Relaxed structures: Pnma LaGaO3(100) on F-43m GaAs(110)

1 cell of LaGaO3(100) on 2 of GaAs(110), with [001] along [001]; the film is strained by +2.8% and +2.5% in the plane and −1.8% along its normal. The learned potential PET-MAD placed the film on the substrate, for up to three pairs of terminations. DFT then relaxed up to 6 Å on each side of the interface, with the rest of the substrate held and the rest of the film rigid, and the same atoms of each slab alone.

The interface (24 As, 38 Ga, 14 La and 42 O atoms), relaxed in r2SCAN+rVV10:
118
Lattice="0 5.6497 0 -7.9899 0 0 0 0 56" pbc="T T F"
As -4.003 1.229 6.97
As -0.008 1.229 6.97
Ga -6 2.421 7.639
Ga -2.005 2.421 7.639
Ga -3.996 0.015 9.123
Ga -0.001 0.015 9.123
As -5.995 4.246 9.223
As -2 4.246 9.223
As -3.996 1.387 11.189
As -0.001 1.387 11.189
Ga -5.992 2.811 11.22
Ga -1.998 2.811 11.22
Ga -3.995 0 13.202
Ga 0 0 13.202
As -5.992 4.237 13.202
As -1.998 4.237 13.202
As -3.995 1.412 15.2
As 0 1.412 15.2
Ga -5.992 2.825 15.2
Ga -1.998 2.825 15.2
Ga -3.995 0 17.197
Ga 0 0 17.197
As -5.992 4.237 17.197
As -1.998 4.237 17.197
As -3.995 1.412 19.195
As 0 1.412 19.195
Ga -5.992 2.825 19.195
Ga -1.998 2.825 19.195
Ga -3.995 0 21.192
Ga 0 0 21.192
As -5.992 4.237 21.192
As -1.998 4.237 21.192
As -3.995 1.412 23.19
As 0 1.412 23.19
Ga -5.992 2.825 23.19
Ga -1.998 2.825 23.19
As -5.992 4.246 25.177
As -1.997 4.229 25.194
Ga -3.987 5.649 25.184
Ga -0.008 5.649 25.184
As -3.992 1.432 27.172
As -0.002 1.432 27.171
Ga -5.992 2.841 27.172
Ga -1.997 2.864 27.232
Ga -7.935 5.575 29.072
Ga -4.048 5.575 29.073
As -5.992 4.077 29.25
As -1.997 4.186 29.291
O -7.868 0.925 30.755
O -4.115 0.926 30.755
La -1.996 2.14 31.706
La -5.992 2.315 31.906
Ga -7.932 5.208 32.058
Ga -4.052 5.209 32.059
O -5.992 4.832 32.245
O -1.997 5.477 32.238
O -3.79 3.447 32.791
O -0.202 3.446 32.79
O -7.76 0.798 33.509
O -4.226 0.797 33.51
Ga -4.003 2.432 34.548
O -1.998 2.132 34.623
Ga -7.979 2.432 34.552
O -5.989 2.769 34.557
La -1.997 5.317 34.578
La -5.994 5.263 34.722
O -3.746 4.029 35.712
O -0.251 4.029 35.705
O -7.747 1.216 36.127
O -4.226 1.212 36.13
La -2.001 2.457 37.177
O -6.005 4.864 37.226
Ga -7.987 5.254 37.273
Ga -3.993 5.255 37.273
O -1.982 5.641 37.318
La -5.985 2.404 37.37
O -3.702 3.689 38.465
O -0.294 3.677 38.467
O -7.698 0.866 38.773
O -4.293 0.852 38.772
O -5.977 2.816 39.921
La -1.989 5.226 39.873
O -2.01 2.04 40.01
Ga -7.988 2.429 39.968
Ga -3.992 2.429 39.967
La -5.997 5.283 40.064
O -3.692 4.005 41.164
O -0.29 3.99 41.162
O -7.688 1.18 41.465
O -4.284 1.168 41.468
La -2.001 2.457 42.567
O -6.005 4.864 42.616
Ga -7.987 5.254 42.663
Ga -3.993 5.255 42.663
O -1.982 5.641 42.708
La -5.985 2.404 42.759
O -3.702 3.689 43.855
O -0.294 3.677 43.857
O -7.69 0.88 44.187
O -4.285 0.884 44.181
La -1.992 5.262 45.211
O -1.999 2.04 45.395
Ga -3.979 2.432 45.392
Ga -0.013 2.43 45.389
O -5.988 2.793 45.409
La -5.991 5.345 45.515
O -0.307 4.048 46.423
O -3.678 4.05 46.423
O -7.736 1.2 47.032
O -4.245 1.198 47.035
O -5.994 5.002 47.91
La -1.995 2.521 48.012
Ga -3.888 5.125 47.981
Ga -0.099 5.123 47.982
O -1.995 0.054 48.087
La -5.992 2.672 48.195
O -3.889 3.557 49.029
O -0.104 3.554 49.032

The strained slab of Pnma LaGaO3(100) alone (14 Ga, 14 La and 42 O atoms), relaxed in r2SCAN+rVV10:
70
Lattice="0 5.6497 0 -7.9899 0 0 0 0 32" pbc="T T F"
O -7.883 1.332 6.957
O -4.101 1.337 6.959
La -1.996 2.241 7.774
O -5.989 4.858 7.903
La -5.992 2.386 7.96
Ga -7.896 5.416 7.994
Ga -4.085 5.419 7.996
O -2 5.532 8.047
O -3.751 3.684 8.918
O -0.24 3.684 8.912
O -7.701 0.829 9.567
O -4.286 0.828 9.57
O -1.996 2.108 10.549
La -1.997 5.22 10.464
Ga -7.978 2.458 10.587
Ga -4.003 2.461 10.581
O -5.99 2.836 10.56
La -5.994 5.263 10.751
O -0.284 4.029 11.746
O -3.715 4.031 11.752
O -7.723 1.244 12.151
O -4.248 1.242 12.154
La -2.001 2.479 13.196
O -6.004 4.886 13.245
O -1.981 0.013 13.336
Ga -7.986 5.276 13.292
Ga -3.993 5.277 13.292
La -5.985 2.426 13.388
O -3.702 3.711 14.484
O -0.294 3.699 14.486
O -7.697 0.888 14.791
O -4.292 0.874 14.791
O -5.976 2.838 15.94
La -1.989 5.248 15.891
O -2.009 2.062 16.029
Ga -7.988 2.452 15.986
Ga -3.991 2.451 15.986
La -5.996 5.306 16.083
O -3.691 4.027 17.183
O -0.289 4.013 17.181
O -7.688 1.202 17.484
O -4.283 1.19 17.487
La -2.001 2.479 18.586
O -6.004 4.886 18.634
O -1.981 0.013 18.726
Ga -7.986 5.276 18.681
Ga -3.993 5.277 18.682
La -5.985 2.426 18.778
O -3.702 3.711 19.874
O -0.294 3.699 19.875
O -7.689 0.902 20.205
O -4.285 0.906 20.2
La -1.992 5.284 21.23
O -1.998 2.062 21.414
Ga -3.978 2.454 21.411
Ga -0.013 2.452 21.407
O -5.987 2.815 21.428
La -5.991 5.367 21.533
O -3.678 4.072 22.441
O -0.306 4.07 22.442
O -7.736 1.222 23.05
O -4.245 1.221 23.053
O -5.993 5.024 23.928
La -1.995 2.543 24.03
Ga -3.888 5.147 23.999
Ga -0.098 5.145 24
O -1.994 0.076 24.106
La -5.991 2.694 24.213
O -3.888 3.579 25.047
O -0.103 3.576 25.05

The interface (24 As, 38 Ga, 14 La and 42 O atoms), relaxed in r2SCAN+rVV10:
118
Lattice="0 5.6497 0 -7.9899 0 0 0 0 56" pbc="T T F"
As -4.003 1.229 6.877
As -0.008 1.229 6.877
Ga -6 2.421 7.546
Ga -2.005 2.421 7.546
Ga -3.996 0.015 9.03
Ga -0.001 0.015 9.03
As -5.995 4.246 9.13
As -2 4.246 9.13
As -3.996 1.387 11.096
As -0.001 1.387 11.096
Ga -5.992 2.811 11.128
Ga -1.998 2.811 11.128
Ga -3.995 0 13.11
Ga 0 0 13.11
As -5.992 4.237 13.11
As -1.998 4.237 13.11
As -3.995 1.412 15.107
As 0 1.412 15.107
Ga -5.992 2.825 15.107
Ga -1.998 2.825 15.107
Ga -3.995 0 17.105
Ga 0 0 17.105
As -5.992 4.237 17.105
As -1.998 4.237 17.105
As -3.995 1.412 19.102
As 0 1.412 19.102
Ga -5.992 2.825 19.102
Ga -1.998 2.825 19.102
Ga -3.995 0 21.099
Ga 0 0 21.099
As -5.992 4.237 21.099
As -1.998 4.237 21.099
As -3.995 1.412 23.097
As 0 1.412 23.097
Ga -5.992 2.825 23.097
Ga -1.998 2.825 23.097
Ga -7.987 0.002 25.103
Ga -3.996 0.002 25.103
As -5.991 4.24 25.084
As -1.997 4.243 25.081
As -7.986 1.422 27.103
As -3.995 1.423 27.103
Ga -5.991 2.824 27.073
Ga -1.995 2.814 27.059
Ga -3.957 5.531 28.997
Ga -0.031 5.53 28.998
As -5.989 4.09 29.134
As -1.995 4.06 29.115
O -3.874 0.586 30.801
O -0.111 0.584 30.802
La -5.986 5.147 31.888
Ga -3.929 2.064 31.968
Ga -0.054 2.063 31.969
La -1.993 4.979 31.991
O -5.987 1.871 32.147
O -1.991 2.447 32.148
O -7.787 3.772 32.891
O -4.184 3.773 32.888
O -3.768 0.855 33.484
O -0.217 0.856 33.487
La -5.987 2.086 34.52
O -1.99 4.552 34.584
Ga -3.974 4.904 34.588
Ga -0.009 4.903 34.584
O -5.988 5.217 34.621
La -1.994 2.075 34.692
O -7.723 3.312 35.734
O -4.254 3.314 35.728
O -3.729 0.48 36.123
O -0.242 0.483 36.128
O -2.004 2.473 37.231
La -5.991 4.881 37.182
O -5.972 1.697 37.322
Ga -7.983 2.082 37.278
Ga -3.986 2.084 37.278
La -1.985 4.933 37.374
O -7.692 3.649 38.47
O -4.284 3.661 38.472
O -3.697 0.822 38.778
O -0.292 0.836 38.777
La -5.979 2.111 39.877
O -1.976 4.522 39.926
Ga -7.981 4.908 39.972
Ga -3.988 4.908 39.972
O -5.999 5.298 40.015
La -1.996 2.054 40.069
O -7.681 3.332 41.169
O -4.279 3.347 41.167
O -3.688 0.507 41.47
O -0.283 0.52 41.473
O -2.004 2.473 42.62
La -5.991 4.881 42.572
O -5.972 1.697 42.712
Ga -7.983 2.082 42.668
Ga -3.986 2.084 42.667
La -1.985 4.933 42.764
O -7.692 3.649 43.86
O -4.284 3.661 43.861
O -3.66 0.768 44.06
O -0.358 0.826 44.223
La -5.866 2.145 45.329
Ga -7.984 4.866 45.313
O -1.96 4.569 45.45
Ga -4.035 4.96 45.354
O -6.108 5.379 45.403
La -2.01 2.039 45.523
O -3.794 0.801 46.542
O -7.733 3.292 46.463
O -4.382 3.66 46.673
O -0.29 0.604 47.334
La -6.056 4.859 48.019
O -5.906 1.836 48.111
Ga -7.805 2.246 48.084
La -2.085 4.705 48.147
Ga -4.035 1.598 48.224
O -2.384 2.418 48.201
O -7.933 3.764 49.085
O -4.021 5.598 49.122

The strained slab of Pnma LaGaO3(100) alone (14 Ga, 14 La and 42 O atoms), relaxed in r2SCAN+rVV10:
70
Lattice="0 5.6497 0 -7.9899 0 0 0 0 32" pbc="T T F"
O -3.88 0.336 6.914
O -0.099 0.332 6.915
La -5.983 5.077 7.731
O -1.987 2.46 7.859
La -1.989 4.931 7.917
O -5.986 1.787 8.004
Ga -3.894 1.902 7.95
Ga -0.083 1.899 7.952
O -7.739 3.635 8.875
O -4.227 3.633 8.869
O -3.698 0.84 9.522
O -0.283 0.841 9.527
La -5.984 2.097 10.421
O -1.987 4.482 10.517
Ga -3.976 4.86 10.543
Ga -0.001 4.858 10.538
O -5.984 5.211 10.505
La -1.992 2.055 10.707
O -7.702 3.288 11.709
O -4.271 3.289 11.703
O -3.72 0.425 12.107
O -0.245 0.427 12.111
Ga -7.98 2.041 13.249
Ga -3.984 2.043 13.248
O -2.002 2.432 13.201
La -5.988 4.84 13.153
O -5.969 1.656 13.293
La -1.982 4.893 13.345
O -7.689 3.608 14.441
O -4.281 3.62 14.443
O -3.695 0.781 14.748
O -0.29 0.795 14.747
La -5.976 2.071 15.848
O -1.974 4.481 15.897
Ga -7.979 4.868 15.943
Ga -3.985 4.867 15.943
La -1.994 2.013 16.04
O -5.997 5.257 15.986
O -7.679 3.292 17.14
O -4.277 3.306 17.138
O -3.685 0.467 17.441
O -0.281 0.479 17.444
La -5.988 4.84 18.543
Ga -7.98 2.041 18.638
Ga -3.984 2.043 18.638
O -2.002 2.432 18.591
O -5.969 1.656 18.683
La -1.982 4.893 18.735
O -7.689 3.608 19.83
O -4.281 3.62 19.832
O -3.658 0.727 20.031
O -0.355 0.785 20.194
La -5.863 2.105 21.3
Ga -7.981 4.826 21.284
Ga -4.032 4.919 21.325
O -1.957 4.528 21.421
O -6.105 5.339 21.374
La -2.007 1.999 21.494
O -7.73 3.251 22.434
O -3.792 0.76 22.513
O -4.379 3.619 22.644
O -0.287 0.563 23.305
La -6.053 4.818 23.99
O -5.903 1.795 24.082
Ga -7.802 2.205 24.054
La -2.082 4.664 24.118
Ga -4.032 1.557 24.195
O -2.381 2.377 24.172
O -7.931 3.724 25.056
O -4.018 5.557 25.093
